Relaxed structures: P42/mnm CrO2(110) on Pm-3m LiTl(110)

3 cells of CrO2(110) on 3 of LiTl(110), with [1-10] along [1-11]; the film is strained by −3.9% and −4.7% in the plane and +4.7% along its normal. The learned potential PET-MAD placed the film on the substrate, for up to three pairs of terminations. DFT then relaxed up to 6 Å on each side of the interface, with the rest of the substrate held and the rest of the film rigid, and the same atoms of each slab alone.

The interface (24 Cr, 15 Li, 48 O and 15 Tl atoms), relaxed in r2SCAN+rVV10:
102
Lattice="3.4298 4.8504 0 -6.8595 4.8504 0 0 0 38.4" pbc="T T F"
Li -3.442 4.851 7.312
Li -0.012 4.852 7.312
Li 3.418 4.852 7.312
Tl -1.726 2.427 7.422
Tl 1.703 2.427 7.422
Tl -1.726 7.277 7.422
Tl -5.153 4.855 9.689
Tl -1.723 4.855 9.689
Tl 1.706 4.855 9.689
Li -0.007 2.429 9.877
Li -3.436 7.279 9.877
Li -0.007 7.279 9.877
Li 0 0 12.177
Tl -1.715 2.425 12.177
Tl 1.715 2.425 12.177
Li -3.43 4.85 12.177
Li 0 4.85 12.177
Tl -1.715 7.276 12.177
Li 0.016 2.504 14.438
Li -0.028 7.206 14.421
Tl -5.137 4.868 14.597
Li -3.435 7.296 14.618
Tl 1.734 4.841 14.693
Tl -1.752 4.883 14.684
Tl -1.761 2.445 16.821
Tl 1.334 2.13 17.052
Tl -1.421 7.664 17.071
Li -0.065 4.884 17.319
Li 2.875 4.363 17.794
Li -2.985 5.431 17.792
O -3.485 7.322 18.335
O 1.13 4.109 18.461
O -1.243 5.683 18.463
O 3.32 4.779 19.573
O -3.434 5.012 19.571
O 1.198 1.806 19.682
O -1.096 3.393 19.698
O 0.986 6.397 19.701
O -1.313 7.986 19.687
Cr 2.233 3.296 19.947
Cr -0.053 4.894 19.895
Cr -2.347 6.493 19.951
Cr -0.623 1.674 20.118
Cr -2.918 3.266 20.117
Cr -5.201 4.896 20.13
O 1.106 4.108 21.158
O -1.219 5.681 21.158
O -3.489 7.32 21.175
O -0.631 1.654 21.869
O -2.914 3.289 21.868
O -5.202 4.897 21.871
O 1.548 2.323 23.128
O -0.731 3.929 23.125
O 2.915 4.244 23.133
O -3.029 5.548 23.135
O 0.618 5.862 23.124
O -1.664 7.469 23.128
Cr 0.517 0.862 23.2
Cr -1.773 2.471 23.191
Cr -4.063 4.08 23.198
Cr 1.091 4.094 23.173
Cr -1.205 5.697 23.171
Cr -3.488 7.321 23.17
O -0.63 1.663 24.393
O -2.916 3.28 24.393
O -5.203 4.897 24.393
O 1.085 4.088 25.079
O -1.201 5.705 25.079
O -3.488 7.322 25.079
Cr -0.63 1.663 26.367
O 1.19 1.812 26.367
Cr -2.916 3.28 26.367
Cr 2.228 3.28 26.367
O -1.096 3.429 26.367
O 3.266 4.748 26.367
Cr -5.203 4.897 26.367
Cr -0.058 4.897 26.367
O -3.383 5.046 26.367
O 0.98 6.365 26.367
Cr -2.345 6.514 26.367
O -1.307 7.981 26.367
O 1.085 4.088 27.655
O -1.201 5.705 27.655
O -3.488 7.322 27.655
O -0.63 1.663 28.342
O -2.916 3.28 28.342
O -5.203 4.897 28.342
Cr 0.514 0.855 29.63
O 1.552 2.323 29.63
Cr -1.773 2.472 29.63
O -0.735 3.939 29.63
Cr -4.059 4.088 29.63
Cr 1.085 4.088 29.63
O 2.905 4.237 29.63
O -3.022 5.556 29.63
Cr -1.201 5.705 29.63
O 0.619 5.854 29.63
Cr -3.488 7.322 29.63
O -1.668 7.471 29.63
O -0.63 1.663 30.918
O -2.916 3.28 30.918
O -5.203 4.897 30.918

The strained slab of P42/mnm CrO2(110) alone (24 Cr and 48 O atoms), relaxed in r2SCAN+rVV10:
72
Lattice="3.4298 4.8504 0 -6.8595 4.8504 0 0 0 25.6" pbc="T T F"
O -1.289 5.753 6.644
O 0.938 4.184 6.793
O -3.603 7.388 6.773
Cr -0.251 5.02 7.702
O 1.06 1.855 7.922
Cr 2.141 3.328 7.899
O -1.223 3.479 7.884
O 3.17 4.839 7.918
O -3.493 5.076 7.887
O 0.878 6.45 7.88
O -1.385 8.057 7.885
Cr -2.479 6.595 7.957
Cr -0.74 1.728 8.213
Cr -3.024 3.343 8.234
Cr -5.307 4.956 8.213
O 0.971 4.158 9.245
O -1.269 5.747 9.197
O -3.602 7.392 9.249
O -0.732 1.721 9.959
O -3.015 3.334 9.961
O -5.305 4.954 9.957
Cr 0.985 4.146 11.024
O 1.442 2.384 11.184
O -0.828 3.985 11.182
O 2.798 4.302 11.184
O -3.121 5.606 11.185
Cr -1.294 5.756 11.181
O 0.531 5.908 11.182
Cr -3.589 7.379 11.221
O -1.761 7.529 11.184
Cr 0.412 0.913 11.27
Cr -1.868 2.524 11.281
Cr -4.161 4.146 11.269
O -0.728 1.719 12.457
O -3.015 3.336 12.457
O -5.301 4.953 12.457
O 0.987 4.144 13.143
O -1.3 5.761 13.143
O -3.586 7.378 13.143
Cr -0.728 1.719 14.431
O 1.092 1.868 14.431
Cr -3.015 3.336 14.431
Cr 2.13 3.336 14.431
O -1.194 3.485 14.431
O 3.168 4.804 14.431
Cr -5.301 4.953 14.431
Cr -0.157 4.953 14.431
O -3.481 5.102 14.431
O 0.881 6.421 14.431
Cr -2.443 6.57 14.431
O -1.405 8.037 14.431
O 0.987 4.144 15.719
O -1.3 5.761 15.719
O -3.586 7.378 15.719
O -0.728 1.719 16.406
O -3.015 3.336 16.406
O -5.301 4.953 16.406
Cr 0.415 0.911 17.694
O 1.453 2.379 17.694
Cr -1.872 2.528 17.694
O -0.834 3.995 17.694
Cr -4.158 4.144 17.694
Cr 0.987 4.144 17.694
O 2.807 4.293 17.694
O -3.12 5.612 17.694
Cr -1.3 5.761 17.694
O 0.52 5.91 17.694
Cr -3.586 7.378 17.694
O -1.766 7.527 17.694
O -0.728 1.719 18.982
O -3.015 3.336 18.982
O -5.301 4.953 18.982
